Relaxed crystal structures

NaCu3Sb2 (R-3m), relaxed in r2SCAN:
{"group": "R-3m", "cell": {"a": 4.099, "c": 25.068}, "sites": [["Na", "3a", 0, 0, 0], ["Cu", "3b", 0, 0, 0.5], ["Cu", "6c", 0, 0, 0.1363], ["Sb", "6c", 0, 0, 0.2428]]}

VCu2 (P4/nmm), relaxed in r2SCAN:
{"group": "P4/nmm", "origin": 2, "cell": {"a": 2.506, "c": 11.515}, "sites": [["V", "2c", 0.25, 0.25, 0.0899], ["Cu", "2c", 0.25, 0.25, 0.737], ["Cu", "2c", 0.25, 0.25, 0.4216]]}
